Relaxed structures from a DFT study of Ti at the Σ3 (112)[1-10] symmetric tilt grain boundary in bcc Mo

They can include metastable forms and reference structures, such as a clean host or a free molecule. Learned potentials proposed many of the starting structures, and made any amorphous part.

A periodic cell (Mo119Ti), relaxed in r2SCAN with the first 18 atoms held:
120
Lattice="8.9117 0 0 4.4559 8.186 0 0 0 25.8702" pbc="T T T"
Mo 2.228 0.467 0
Mo 6.684 0.467 0
Mo 2.228 3.196 0
Mo 6.684 3.196 0
Mo 6.684 5.924 0
Mo 11.14 5.924 0
Mo 4.456 2.271 1.358
Mo 8.912 2.271 1.358
Mo 4.456 5 1.358
Mo 8.912 5 1.358
Mo 4.456 7.728 1.358
Mo 8.912 7.728 1.358
Mo 4.456 2.271 24.513
Mo 8.912 2.271 24.513
Mo 4.456 5 24.513
Mo 8.912 5 24.513
Mo 4.456 7.728 24.513
Mo 8.912 7.728 24.513
Mo 2.227 1.375 2.612
Mo 6.683 1.375 2.612
Mo 6.683 4.103 2.61
Mo 11.139 4.103 2.61
Mo 6.683 6.833 2.611
Mo 11.14 6.833 2.611
Mo 4.454 0.453 3.898
Mo 8.91 0.453 3.901
Mo 4.454 3.182 3.898
Mo 8.909 3.183 3.897
Mo 4.454 5.909 3.897
Mo 8.909 5.909 3.898
Mo 2.223 2.278 5.178
Mo 6.681 2.278 5.178
Mo 6.679 5.011 5.18
Mo 11.137 5.011 5.179
Mo 6.68 7.735 5.181
Mo 11.136 7.735 5.181
Mo 4.452 1.374 6.472
Mo 8.908 1.379 6.462
Mo 4.452 4.102 6.473
Mo 8.908 4.102 6.468
Mo 4.453 6.838 6.478
Mo 8.908 6.833 6.467
Mo 2.229 0.472 7.758
Mo 6.676 0.472 7.758
Mo 2.222 3.203 7.754
Mo 6.683 3.203 7.754
Mo 6.683 5.925 7.759
Mo 11.133 5.925 7.759
Mo 4.451 2.292 9.049
Mo 4.451 5.02 9.042
Mo 8.907 5.03 9.034
Mo 4.45 7.746 9.027
Mo 8.907 7.745 9.04
Mo 8.907 2.289 9.05
Mo 2.232 1.378 10.317
Mo 6.666 1.378 10.317
Mo 6.676 4.099 10.323
Mo 11.135 4.099 10.323
Mo 6.665 6.834 10.334
Mo 11.145 6.833 10.335
Mo 4.448 0.476 11.58
Ti 8.904 0.515 11.578
Mo 4.448 3.222 11.579
Mo 8.903 3.241 11.57
Mo 4.448 5.927 11.582
Mo 8.904 5.925 11.567
Mo 2.217 2.247 12.939
Mo 6.675 2.247 12.938
Mo 6.674 4.987 12.945
Mo 11.129 4.986 12.945
Mo 6.697 7.713 12.947
Mo 11.106 7.714 12.947
Mo 4.446 0.43 14.298
Mo 8.902 0.413 14.303
Mo 8.902 3.148 14.285
Mo 4.446 3.155 14.289
Mo 4.446 5.889 14.295
Mo 8.902 5.887 14.292
Mo 2.218 4.063 15.548
Mo 6.676 4.063 15.548
Mo 2.221 1.335 15.551
Mo 6.673 1.336 15.551
Mo 6.681 6.786 15.555
Mo 11.125 6.786 15.555
Mo 4.449 2.26 16.83
Mo 8.905 2.264 16.83
Mo 4.45 4.989 16.834
Mo 8.905 4.987 16.834
Mo 4.449 7.722 16.823
Mo 8.906 7.717 16.836
Mo 2.222 0.442 18.115
Mo 6.679 0.442 18.115
Mo 2.222 3.17 18.114
Mo 6.679 3.17 18.114
Mo 6.676 5.9 18.112
Mo 11.137 5.9 18.112
Mo 8.907 1.349 19.402
Mo 4.451 1.351 19.404
Mo 4.451 4.079 19.403
Mo 8.907 4.08 19.403
Mo 4.451 6.808 19.406
Mo 8.907 6.808 19.404
Mo 2.223 2.261 20.694
Mo 6.679 2.262 20.694
Mo 6.68 4.989 20.696
Mo 11.135 4.989 20.696
Mo 6.679 7.718 20.695
Mo 11.135 7.718 20.695
Mo 4.452 0.44 21.974
Mo 8.908 0.441 21.975
Mo 4.452 3.169 21.974
Mo 8.908 3.167 21.974
Mo 4.452 5.897 21.974
Mo 8.908 5.897 21.974
Mo 2.227 1.367 23.26
Mo 6.683 1.367 23.26
Mo 6.683 4.096 23.259
Mo 11.139 4.096 23.259
Mo 6.683 6.825 23.26
Mo 11.138 6.825 23.26

A periodic cell (Mo119Ti), relaxed in r2SCAN with the first 18 atoms held:
120
Lattice="8.9117 0 0 4.4559 8.186 0 0 0 25.8702" pbc="T T T"
Mo 2.228 0.467 0
Mo 6.684 0.467 0
Mo 2.228 3.196 0
Mo 6.684 3.196 0
Mo 6.684 5.924 0
Mo 11.14 5.924 0
Mo 4.456 2.271 1.358
Mo 8.912 2.271 1.358
Mo 4.456 5 1.358
Mo 8.912 5 1.358
Mo 4.456 7.728 1.358
Mo 8.912 7.728 1.358
Mo 4.456 2.271 24.513
Mo 8.912 2.271 24.513
Mo 4.456 5 24.513
Mo 8.912 5 24.513
Mo 4.456 7.728 24.513
Mo 8.912 7.728 24.513
Mo 2.227 1.368 2.613
Mo 6.683 1.37 2.612
Mo 6.683 4.098 2.612
Mo 11.139 4.099 2.611
Mo 6.683 6.825 2.61
Mo 11.139 6.827 2.613
Mo 4.453 0.443 3.899
Mo 8.911 0.443 3.898
Mo 4.452 3.171 3.896
Mo 8.911 3.171 3.897
Mo 4.454 5.903 3.897
Mo 8.909 5.903 3.897
Mo 2.224 2.267 5.172
Mo 6.68 2.264 5.181
Mo 6.68 4.991 5.182
Mo 11.136 4.991 5.178
Mo 6.68 7.725 5.185
Mo 11.136 7.721 5.177
Mo 4.457 1.357 6.467
Mo 8.904 1.357 6.467
Mo 4.449 4.088 6.463
Mo 8.911 4.088 6.463
Mo 4.45 6.811 6.468
Mo 8.911 6.811 6.468
Mo 2.224 0.445 7.741
Mo 6.681 0.439 7.757
Mo 2.225 3.169 7.766
Mo 6.68 3.174 7.765
Mo 6.68 5.901 7.759
Mo 11.136 5.907 7.755
Mo 4.466 2.273 9.028
Mo 8.892 2.273 9.028
Mo 4.451 4.996 9.036
Mo 8.906 4.995 9.036
Mo 4.458 7.729 9.044
Mo 8.899 7.729 9.043
Ti 2.221 1.334 10.32
Mo 6.677 1.34 10.324
Mo 2.221 4.077 10.32
Mo 6.677 4.079 10.329
Mo 6.677 6.785 10.32
Mo 11.133 6.784 10.317
Mo 4.461 0.432 11.583
Mo 8.89 0.433 11.582
Mo 4.44 3.164 11.573
Mo 8.911 3.164 11.573
Mo 4.446 5.897 11.579
Mo 8.905 5.897 11.579
Mo 2.218 2.265 12.946
Mo 6.674 2.267 12.94
Mo 6.673 4.991 12.939
Mo 11.129 4.988 12.935
Mo 6.673 7.73 12.927
Mo 11.13 7.721 12.922
Mo 4.444 0.474 14.299
Mo 8.903 0.475 14.298
Mo 4.45 3.201 14.298
Mo 8.897 3.202 14.298
Mo 4.446 5.928 14.293
Mo 8.902 5.928 14.292
Mo 6.675 1.365 15.544
Mo 6.675 4.095 15.548
Mo 11.131 4.095 15.546
Mo 6.675 6.826 15.544
Mo 11.131 6.825 15.543
Mo 2.219 1.367 15.553
Mo 4.45 2.294 16.834
Mo 8.905 2.294 16.834
Mo 4.449 5.023 16.833
Mo 8.905 5.022 16.833
Mo 4.449 7.75 16.832
Mo 8.906 7.75 16.832
Mo 2.223 0.467 18.112
Mo 6.678 0.465 18.111
Mo 2.223 3.195 18.113
Mo 6.678 3.194 18.112
Mo 6.678 5.924 18.112
Mo 11.134 5.923 18.112
Mo 4.451 1.371 19.404
Mo 8.907 1.371 19.404
Mo 4.451 4.101 19.404
Mo 8.907 4.101 19.404
Mo 4.451 6.829 19.404
Mo 8.907 6.829 19.404
Mo 2.223 2.277 20.694
Mo 6.679 2.277 20.694
Mo 6.679 5.005 20.694
Mo 11.135 5.005 20.694
Mo 6.679 7.734 20.694
Mo 11.135 7.734 20.693
Mo 4.452 0.451 21.973
Mo 8.909 0.451 21.974
Mo 4.452 3.18 21.973
Mo 8.908 3.179 21.974
Mo 4.453 5.908 21.973
Mo 8.909 5.909 21.973
Mo 2.227 1.373 23.259
Mo 6.683 1.373 23.259
Mo 6.683 4.102 23.259
Mo 11.139 4.102 23.259
Mo 6.683 6.83 23.259
Mo 11.139 6.831 23.259

A periodic cell (Mo119Ti), relaxed in r2SCAN with the first 18 atoms held:
120
Lattice="8.9117 0 0 4.4559 8.186 0 0 0 25.8702" pbc="T T T"
Mo 2.228 0.467 0
Mo 6.684 0.467 0
Mo 2.228 3.196 0
Mo 6.684 3.196 0
Mo 6.684 5.924 0
Mo 11.14 5.924 0
Mo 4.456 2.271 1.358
Mo 8.912 2.271 1.358
Mo 4.456 5 1.358
Mo 8.912 5 1.358
Mo 4.456 7.728 1.358
Mo 8.912 7.728 1.358
Mo 4.456 2.271 24.513
Mo 8.912 2.271 24.513
Mo 4.456 5 24.513
Mo 8.912 5 24.513
Mo 4.456 7.728 24.513
Mo 8.912 7.728 24.513
Mo 2.227 1.371 2.612
Mo 6.683 1.371 2.612
Mo 6.683 4.1 2.612
Mo 11.139 4.1 2.611
Mo 6.683 6.829 2.612
Mo 11.139 6.829 2.611
Mo 4.454 0.448 3.897
Mo 8.91 0.447 3.897
Mo 4.454 3.176 3.897
Mo 8.91 3.176 3.897
Mo 4.453 5.904 3.897
Mo 8.91 5.904 3.896
Mo 2.224 2.269 5.179
Mo 6.68 2.271 5.179
Mo 6.68 4.999 5.178
Mo 11.136 5 5.178
Mo 6.68 7.726 5.178
Mo 11.136 7.727 5.179
Mo 4.452 1.364 6.469
Mo 8.909 1.364 6.469
Mo 4.452 4.093 6.468
Mo 8.909 4.093 6.467
Mo 4.454 6.825 6.468
Mo 8.907 6.824 6.467
Mo 2.225 0.462 7.765
Mo 6.681 0.458 7.757
Mo 2.225 3.189 7.755
Mo 6.681 3.187 7.761
Mo 6.681 5.913 7.763
Mo 11.137 5.914 7.759
Mo 4.455 2.282 9.038
Mo 8.903 2.282 9.038
Mo 4.447 5.013 9.034
Mo 8.911 5.012 9.034
Mo 4.449 7.736 9.04
Mo 8.909 7.736 9.04
Mo 6.678 1.349 10.325
Mo 2.221 1.352 10.319
Mo 2.221 4.075 10.33
Mo 6.677 4.079 10.333
Mo 6.677 6.805 10.323
Mo 11.133 6.813 10.322
Mo 4.441 0.457 11.582
Mo 8.91 0.457 11.582
Mo 4.458 3.188 11.572
Mo 8.894 3.189 11.573
Mo 4.446 5.912 11.577
Mo 8.906 5.912 11.577
Ti 2.219 2.244 12.937
Mo 6.674 2.25 12.938
Mo 6.674 4.997 12.938
Mo 11.13 5 12.938
Mo 6.674 7.687 12.938
Mo 11.13 7.711 12.938
Mo 4.44 0.451 14.29
Mo 8.909 0.451 14.29
Mo 4.457 3.183 14.299
Mo 8.893 3.182 14.298
Mo 4.444 5.906 14.294
Mo 8.905 5.906 14.295
Mo 6.676 1.345 15.548
Mo 2.22 4.071 15.543
Mo 6.676 4.075 15.539
Mo 2.219 1.349 15.553
Mo 6.676 6.801 15.55
Mo 11.132 6.81 15.551
Mo 4.454 2.278 16.834
Mo 8.902 2.277 16.834
Mo 4.447 5.009 16.839
Mo 8.91 5.008 16.839
Mo 4.448 7.732 16.833
Mo 8.908 7.732 16.833
Mo 2.224 0.458 18.107
Mo 6.679 0.454 18.114
Mo 2.224 3.185 18.116
Mo 6.679 3.182 18.111
Mo 6.679 5.909 18.11
Mo 11.135 5.909 18.113
Mo 4.451 1.361 19.403
Mo 8.909 1.362 19.403
Mo 4.451 4.09 19.404
Mo 8.908 4.09 19.404
Mo 4.454 6.822 19.404
Mo 8.906 6.822 19.404
Mo 2.224 2.268 20.692
Mo 6.68 2.27 20.694
Mo 6.68 4.998 20.694
Mo 11.136 4.999 20.694
Mo 6.68 7.725 20.695
Mo 11.136 7.726 20.693
Mo 4.453 0.446 21.974
Mo 8.909 0.446 21.974
Mo 4.453 3.174 21.973
Mo 8.909 3.174 21.974
Mo 4.453 5.902 21.974
Mo 8.909 5.902 21.975
Mo 2.227 1.37 23.26
Mo 6.683 1.37 23.259
Mo 6.683 4.099 23.26
Mo 11.139 4.098 23.259
Mo 6.683 6.828 23.259
Mo 11.139 6.828 23.26

A slab (Mo119Ti), relaxed in r2SCAN with the first 18 atoms held:
120
Lattice="8.9117 0 0 4.4559 8.186 0 0 0 37.14" pbc="T T F"
Mo 4.454 2.361 16.59
Mo 8.91 2.361 16.59
Mo 4.454 5.09 16.59
Mo 8.91 5.09 16.59
Mo 4.454 7.818 16.59
Mo 8.91 7.818 16.59
Mo 2.226 0.507 17.919
Mo 6.682 0.507 17.919
Mo 2.226 3.236 17.919
Mo 6.682 3.236 17.919
Mo 6.682 5.965 17.919
Mo 11.138 5.965 17.919
Mo 4.454 2.205 19.281
Mo 8.91 2.205 19.281
Mo 4.454 4.934 19.281
Mo 8.91 4.934 19.281
Mo 4.454 7.663 19.281
Mo 8.91 7.663 19.281
Mo 4.452 0.481 6.511
Mo 8.908 0.481 6.511
Mo 4.452 3.209 6.511
Mo 8.908 3.209 6.511
Mo 4.452 5.938 6.511
Mo 8.908 5.938 6.511
Mo 2.224 1.405 7.586
Mo 6.68 1.405 7.586
Mo 6.68 4.134 7.586
Mo 11.136 4.134 7.586
Mo 6.68 6.863 7.586
Mo 11.136 6.863 7.586
Mo 4.454 2.391 8.878
Mo 8.91 2.391 8.879
Mo 4.454 5.119 8.879
Mo 8.91 5.119 8.879
Mo 4.454 7.848 8.878
Mo 8.91 7.848 8.879
Mo 2.226 0.545 10.158
Mo 6.682 0.545 10.158
Mo 2.226 3.274 10.158
Mo 6.682 3.274 10.158
Mo 6.682 6.003 10.158
Mo 11.138 6.003 10.158
Mo 4.454 1.449 11.486
Mo 8.91 1.449 11.486
Mo 4.454 4.178 11.486
Mo 8.91 4.178 11.486
Mo 4.454 6.906 11.486
Mo 8.91 6.906 11.486
Mo 2.226 2.34 12.752
Mo 6.682 2.34 12.752
Mo 6.682 5.069 12.752
Mo 11.138 5.069 12.752
Mo 6.682 7.798 12.752
Mo 11.138 7.798 12.752
Mo 4.454 0.535 14.034
Mo 8.91 0.535 14.034
Mo 4.454 3.264 14.034
Mo 8.91 3.264 14.034
Mo 4.454 5.992 14.035
Mo 8.91 5.992 14.035
Mo 2.226 1.451 15.311
Mo 6.682 1.451 15.311
Mo 6.682 4.179 15.311
Mo 11.138 4.179 15.311
Mo 6.682 6.908 15.311
Mo 11.138 6.908 15.311
Mo 2.226 1.325 20.532
Mo 6.682 1.324 20.534
Mo 2.226 4.052 20.534
Mo 6.682 4.053 20.533
Mo 6.682 6.783 20.535
Mo 11.138 6.783 20.533
Mo 4.455 0.399 21.831
Mo 8.911 0.398 21.831
Mo 4.455 3.126 21.832
Mo 8.911 3.125 21.832
Mo 4.454 5.853 21.83
Mo 8.911 5.853 21.829
Mo 2.227 2.223 23.108
Mo 6.683 2.226 23.103
Mo 6.683 4.955 23.104
Mo 11.139 4.956 23.103
Mo 6.683 7.681 23.1
Mo 11.139 7.681 23.104
Mo 4.454 1.303 24.399
Mo 8.914 1.303 24.399
Mo 4.455 4.031 24.396
Mo 8.914 4.031 24.396
Mo 4.458 6.765 24.397
Mo 8.911 6.766 24.396
Mo 2.229 0.413 25.68
Mo 6.684 0.407 25.657
Mo 2.228 3.139 25.657
Mo 6.683 3.132 25.664
Mo 6.684 5.862 25.663
Mo 11.14 5.86 25.664
Mo 4.459 2.233 26.983
Mo 8.909 2.233 26.983
Mo 4.45 4.962 26.978
Mo 8.916 4.963 26.978
Mo 4.451 7.684 26.984
Mo 8.917 7.684 26.985
Mo 2.228 1.337 28.245
Mo 6.684 1.338 28.261
Mo 2.229 4.054 28.288
Mo 6.684 4.074 28.268
Mo 6.684 6.792 28.265
Mo 11.14 6.811 28.261
Mo 4.478 3.106 29.535
Mo 8.889 3.106 29.534
Mo 4.441 5.828 29.549
Mo 8.927 5.828 29.549
Mo 4.426 0.379 29.557
Mo 8.942 0.378 29.556
Mo 6.685 2.137 30.637
Mo 6.684 4.892 30.63
Mo 11.14 4.939 30.625
Mo 6.685 7.577 30.629
Mo 11.141 7.665 30.632
Ti 2.228 2.148 30.728

A slab (Mo119Ti), relaxed in r2SCAN with the first 18 atoms held:
120
Lattice="8.9117 0 0 4.4559 8.186 0 0 0 37.14" pbc="T T F"
Mo 4.454 2.361 16.59
Mo 8.91 2.361 16.59
Mo 4.454 5.09 16.59
Mo 8.91 5.09 16.59
Mo 4.454 7.818 16.59
Mo 8.91 7.818 16.59
Mo 2.226 0.507 17.919
Mo 6.682 0.507 17.919
Mo 2.226 3.236 17.919
Mo 6.682 3.236 17.919
Mo 6.682 5.965 17.919
Mo 11.138 5.965 17.919
Mo 4.454 2.205 19.281
Mo 8.91 2.205 19.281
Mo 4.454 4.934 19.281
Mo 8.91 4.934 19.281
Mo 4.454 7.663 19.281
Mo 8.91 7.663 19.281
Mo 4.452 0.482 6.511
Mo 8.908 0.482 6.511
Mo 4.452 3.211 6.511
Mo 8.908 3.211 6.511
Mo 4.452 5.939 6.511
Mo 8.908 5.939 6.511
Mo 2.224 1.407 7.586
Mo 6.68 1.407 7.586
Mo 6.68 4.135 7.586
Mo 11.136 4.135 7.586
Mo 6.68 6.864 7.586
Mo 11.136 6.864 7.585
Mo 4.454 2.392 8.879
Mo 8.91 2.392 8.879
Mo 4.454 5.12 8.879
Mo 8.91 5.12 8.879
Mo 4.454 7.849 8.879
Mo 8.91 7.849 8.879
Mo 2.226 0.546 10.158
Mo 6.682 0.546 10.158
Mo 2.226 3.275 10.158
Mo 6.682 3.275 10.158
Mo 6.682 6.004 10.158
Mo 11.138 6.004 10.158
Mo 4.454 1.45 11.486
Mo 8.91 1.45 11.486
Mo 4.454 4.179 11.486
Mo 8.91 4.179 11.486
Mo 4.454 6.907 11.486
Mo 8.91 6.907 11.486
Mo 2.226 2.341 12.752
Mo 6.682 2.341 12.752
Mo 6.682 5.07 12.752
Mo 11.138 5.07 12.752
Mo 6.682 7.798 12.752
Mo 11.138 7.798 12.752
Mo 4.454 0.536 14.034
Mo 8.91 0.536 14.034
Mo 4.454 3.264 14.034
Mo 8.91 3.264 14.034
Mo 4.454 5.993 14.034
Mo 8.91 5.993 14.034
Mo 2.226 1.451 15.311
Mo 6.682 1.451 15.311
Mo 6.682 4.18 15.311
Mo 11.138 4.179 15.311
Mo 6.682 6.908 15.311
Mo 11.138 6.908 15.311
Mo 2.226 1.326 20.534
Mo 6.682 1.327 20.535
Mo 2.226 4.054 20.534
Mo 6.683 4.055 20.534
Mo 6.683 6.782 20.535
Mo 11.139 6.782 20.535
Mo 4.454 0.399 21.834
Mo 8.911 0.399 21.834
Mo 4.454 3.127 21.832
Mo 8.912 3.127 21.832
Mo 4.455 5.858 21.831
Mo 8.911 5.858 21.831
Mo 2.228 2.228 23.103
Mo 6.683 2.227 23.107
Mo 6.684 4.954 23.109
Mo 11.14 4.956 23.106
Mo 6.684 7.687 23.108
Mo 11.14 7.685 23.103
Mo 4.459 1.305 24.399
Mo 8.909 1.305 24.399
Mo 4.454 4.038 24.391
Mo 8.915 4.038 24.39
Mo 4.457 6.761 24.398
Mo 8.912 6.761 24.398
Mo 2.228 0.413 25.663
Mo 6.685 0.398 25.659
Mo 2.229 3.134 25.669
Mo 6.684 3.133 25.672
Mo 6.684 5.863 25.663
Mo 11.14 5.87 25.657
Mo 4.479 2.243 26.972
Mo 8.89 2.243 26.972
Mo 4.458 4.963 26.987
Mo 8.91 4.963 26.986
Mo 4.46 7.693 26.992
Mo 8.908 7.694 26.992
Ti 2.229 1.353 28.262
Mo 6.685 1.351 28.268
Mo 2.229 4.081 28.254
Mo 6.685 4.093 28.272
Mo 6.685 6.799 28.261
Mo 11.141 6.794 28.269
Mo 4.443 3.097 29.547
Mo 8.927 3.098 29.546
Mo 4.457 0.366 29.553
Mo 8.912 0.366 29.554
Mo 4.455 5.82 29.563
Mo 8.916 5.821 29.563
Mo 6.686 2.177 30.628
Mo 6.686 4.89 30.641
Mo 6.685 7.643 30.611
Mo 11.142 7.631 30.63
Mo 2.229 2.231 30.662
Mo 11.141 4.865 30.653

A slab (Mo119Ti), relaxed in r2SCAN with the first 18 atoms held:
120
Lattice="8.9117 0 0 4.4559 8.186 0 0 0 37.14" pbc="T T F"
Mo 4.454 2.361 16.59
Mo 8.91 2.361 16.59
Mo 4.454 5.09 16.59
Mo 8.91 5.09 16.59
Mo 4.454 7.818 16.59
Mo 8.91 7.818 16.59
Mo 2.226 0.507 17.919
Mo 6.682 0.507 17.919
Mo 2.226 3.236 17.919
Mo 6.682 3.236 17.919
Mo 6.682 5.965 17.919
Mo 11.138 5.965 17.919
Mo 4.454 2.205 19.281
Mo 8.91 2.205 19.281
Mo 4.454 4.934 19.281
Mo 8.91 4.934 19.281
Mo 4.454 7.663 19.281
Mo 8.91 7.663 19.281
Mo 4.452 0.482 6.511
Mo 8.908 0.482 6.511
Mo 4.452 3.211 6.511
Mo 8.908 3.211 6.511
Mo 4.452 5.939 6.511
Mo 8.908 5.939 6.511
Mo 2.224 1.406 7.585
Mo 6.68 1.406 7.585
Mo 6.68 4.135 7.585
Mo 11.136 4.135 7.585
Mo 6.68 6.864 7.585
Mo 11.136 6.864 7.585
Mo 4.454 2.391 8.879
Mo 8.91 2.391 8.879
Mo 4.454 5.12 8.879
Mo 8.91 5.12 8.879
Mo 4.454 7.848 8.879
Mo 8.91 7.848 8.879
Mo 2.227 0.546 10.158
Mo 6.682 0.546 10.158
Mo 2.226 3.274 10.158
Mo 6.682 3.274 10.158
Mo 6.682 6.003 10.158
Mo 11.138 6.003 10.158
Mo 4.454 1.45 11.486
Mo 8.91 1.45 11.486
Mo 4.454 4.178 11.486
Mo 8.91 4.178 11.486
Mo 4.454 6.907 11.486
Mo 8.91 6.907 11.486
Mo 2.226 2.341 12.752
Mo 6.682 2.341 12.752
Mo 6.682 5.069 12.752
Mo 11.138 5.069 12.752
Mo 6.682 7.798 12.752
Mo 11.138 7.798 12.752
Mo 4.454 0.535 14.034
Mo 8.91 0.535 14.034
Mo 4.455 3.264 14.035
Mo 8.91 3.264 14.034
Mo 4.454 5.993 14.034
Mo 8.91 5.993 14.034
Mo 2.226 1.451 15.311
Mo 6.682 1.451 15.311
Mo 6.682 4.179 15.311
Mo 11.138 4.179 15.311
Mo 6.682 6.908 15.311
Mo 11.138 6.908 15.311
Mo 2.226 1.326 20.534
Mo 6.682 1.326 20.534
Mo 2.227 4.054 20.532
Mo 6.682 4.054 20.532
Mo 6.682 6.784 20.533
Mo 11.139 6.784 20.534
Mo 4.454 0.398 21.832
Mo 8.911 0.397 21.835
Mo 4.455 3.127 21.832
Mo 8.91 3.129 21.831
Mo 4.455 5.855 21.83
Mo 8.911 5.856 21.831
Mo 2.228 2.228 23.103
Mo 6.683 2.227 23.103
Mo 6.682 4.959 23.104
Mo 11.141 4.959 23.104
Mo 6.683 7.685 23.106
Mo 11.14 7.685 23.106
Mo 4.456 1.304 24.399
Mo 8.912 1.309 24.393
Mo 4.457 4.034 24.401
Mo 8.912 4.033 24.394
Mo 4.456 6.766 24.409
Mo 8.912 6.762 24.395
Mo 2.233 0.41 25.66
Mo 6.68 0.41 25.66
Mo 2.226 3.139 25.658
Mo 6.686 3.139 25.658
Mo 6.689 5.863 25.662
Mo 11.136 5.863 25.662
Mo 4.456 2.235 26.995
Mo 8.912 2.228 26.986
Mo 4.456 4.959 26.989
Mo 8.912 4.963 26.983
Mo 4.456 7.686 26.969
Mo 8.912 7.687 26.986
Mo 2.223 1.347 28.262
Mo 6.691 1.348 28.262
Mo 2.229 4.077 28.264
Mo 6.686 4.077 28.264
Mo 6.675 6.815 28.27
Mo 11.151 6.815 28.27
Mo 4.457 0.36 29.552
Ti 8.913 0.38 29.58
Mo 4.457 3.105 29.552
Mo 8.913 3.126 29.552
Mo 4.457 5.827 29.551
Mo 8.913 5.804 29.555
Mo 2.227 2.166 30.622
Mo 6.688 2.166 30.622
Mo 6.689 4.911 30.637
Mo 11.137 4.91 30.636
Mo 6.756 7.606 30.646
Mo 11.071 7.605 30.646
